Relaxed point defects in SnSrCa2Te4 (I4/mmm)

Each is one defect in a periodic cell, named by the atoms that it adds and removes. Nearby atoms may have rearranged, and its site needn't be the most stable one. Unless it was free, the lattice is the bulk crystal's, which may come from another functional.

One interstitial H atom (Ca12HSn6Sr6Te24, charge +1), loosely relaxed in r2SCAN:
49
Lattice="3.2348 -9.7044 -6.4913 3.2348 9.7044 -6.4913 9.7044 -3.2348 6.4913" pbc="T T T"
Ca 6.486 -3.213 -9.78
Te 6.498 0.021 -9.818
Sr 6.487 -6.463 -6.512
Te 3.258 -6.392 -6.513
Sn 3.614 -3.234 -6.496
Te 6.538 -3.218 -6.508
Sn 9.875 -3.209 -6.511
Te 12.953 -3.233 -6.508
Te 3.256 0.015 -6.507
Sr 6.489 0.034 -6.51
Te 9.717 0.014 -6.51
Te 6.479 3.274 -6.513
Sn 9.442 3.253 -6.508
Te 3.253 6.506 -6.51
Te 3.257 -3.214 -3.36
Ca 6.487 -9.683 -3.256
Te 9.73 -9.68 -3.324
Ca 9.697 -6.452 -3.32
Ca 3.237 -6.447 -3.284
Te 9.738 -3.223 -3.323
Ca 12.959 -3.223 -3.252
Ca 3.242 0.028 -3.273
Ca 9.712 0.015 -3.275
Te 3.254 3.259 -3.328
Te 9.705 3.252 -3.326
Te 12.942 -6.453 -3.179
Te 6.451 -6.445 -3.197
Ca 6.496 -3.213 -3.234
Te 6.466 0.019 -3.201
Te 12.934 0.018 -3.203
Ca 6.479 3.261 -3.248
Ca 12.931 3.25 -3.218
Te 6.478 6.492 -3.2
Sr 9.72 -9.72 -0.019
Te 9.507 -6.444 -0.029
H 11.276 -6.422 -0.036
Sr 3.256 -3.2 -0.023
Te 6.479 -3.229 -0.016
Sr 9.723 -3.192 -0.016
Sn 0.078 -0.004 -0.018
Te 3.25 0.02 -0.021
Sn 6.445 0.018 -0.02
Te 9.741 0.012 -0.018
Sn 12.833 -0.023 -0.017
Te 6.491 3.249 -0.023
Sr 9.724 3.24 -0.008
Ca 6.478 -3.218 3.219
Ca 9.719 0.022 3.235
Te 9.707 -3.224 3.291

One interstitial H atom (Ca12HSn6Sr6Te24, charge -1), loosely relaxed in r2SCAN:
49
Lattice="3.2348 -9.7044 -6.4913 3.2348 9.7044 -6.4913 9.7044 -3.2348 6.4913" pbc="T T T"
Ca 6.456 -3.191 -9.752
Te 6.502 0.049 -9.832
Te 3.327 -6.667 -6.629
Sr 6.531 -6.424 -6.511
Te 6.576 -3.197 -6.508
Sn 9.621 -3.216 -6.5
Te 13.047 -3.172 -6.5
Te 3.251 -0.001 -6.471
Sr 6.479 0.025 -6.527
Te 9.74 0.038 -6.513
Sn 9.575 3.247 -6.534
Te 6.431 3.263 -6.546
Te 3.276 6.433 -6.549
Sr 6.495 6.502 -6.421
Ca 3.123 -6.321 -3.395
Ca 6.492 -9.655 -3.261
Te 9.738 -9.674 -3.294
Ca 9.733 -6.441 -3.329
Ca 6.567 -3.194 -3.265
Te 9.752 -3.205 -3.326
Ca 9.695 0.036 -3.264
Te 3.283 3.282 -3.313
Ca 6.52 3.272 -3.293
Te 9.777 3.262 -3.345
Te 12.946 -6.481 -3.225
Te 6.42 -6.428 -3.223
Ca 12.977 -3.299 -3.232
Ca 3.269 0.083 -3.249
Te 6.496 0.052 -3.204
Te 6.485 6.504 -3.169
Te 3.426 -3.075 -3.149
Te 12.857 -0.096 -3.118
Te 9.481 -6.365 -0.171
Te 6.514 3.265 -0.05
Te 6.493 -3.196 0.003
Sr 9.743 -3.17 -0.02
Sn 12.882 -0.115 0.013
Te 3.308 0.033 0.003
Sn 6.44 0 0.004
Te 9.711 0.045 -0.03
Sr 9.755 3.289 -0.021
Sn 12.913 6.335 -0.049
Sr 9.798 -9.603 0.078
Sn 12.474 -6.887 0.384
H 11.351 -7.993 1.61
Ca 9.864 -6.591 3.086
Ca 9.736 0.026 3.177
Te 9.736 -3.274 3.268
Ca 6.523 -3.208 3.256

One interstitial H atom (Ca12HSn6Sr6Te24, atomic moments summing to 0.6 μB), loosely relaxed in r2SCAN:
49
Lattice="3.2348 -9.7044 -6.4913 3.2348 9.7044 -6.4913 9.7044 -3.2348 6.4913" pbc="T T T"
Ca 6.501 -3.215 -9.761
Te 6.498 0.021 -9.815
Sr 6.496 -6.46 -6.508
Te 3.267 -6.414 -6.519
Sn 3.557 -3.224 -6.514
Te 6.709 -3.22 -6.506
Sn 9.771 -3.209 -6.512
Te 13.029 -3.213 -6.51
Te 3.253 -0.007 -6.509
Sr 6.488 0.02 -6.51
Te 9.712 0.014 -6.509
Te 6.366 3.258 -6.516
Sn 9.572 3.253 -6.503
Te 3.247 -3.216 -3.361
Ca 6.487 -9.684 -3.269
Te 9.73 -9.676 -3.322
Ca 3.226 -6.446 -3.276
Ca 9.685 -6.446 -3.273
Ca 6.497 -3.219 -3.252
Te 9.74 -3.217 -3.322
Ca 12.964 -3.217 -3.268
Ca 3.241 0.018 -3.258
Ca 9.705 0.018 -3.262
Te 3.251 3.257 -3.324
Ca 6.469 3.254 -3.259
Te 9.696 3.254 -3.318
Te 12.941 -6.45 -3.172
Te 6.439 -6.448 -3.201
Te 6.464 0.012 -3.204
Te 12.93 0.021 -3.205
Te 6.483 6.49 -3.209
Sr 9.723 -9.682 -0.02
H 11.39 -6.482 -0.012
Te 9.354 -6.439 -0.025
Sr 3.247 -3.208 -0.032
Te 6.466 -3.216 -0.018
Sr 9.715 -3.205 -0.017
Sn 0.016 0.013 -0.019
Te 3.264 0.018 -0.02
Sn 6.478 0.02 -0.019
Te 9.683 0.022 -0.019
Sn 12.936 0.001 -0.017
Te 6.497 3.254 -0.01
Sr 9.72 3.254 -0.006
Te 12.949 3.259 -0.025
Ca 9.685 -6.449 3.228
Ca 6.482 -3.214 3.228
Ca 9.715 0.022 3.219
Te 9.706 -3.219 3.289
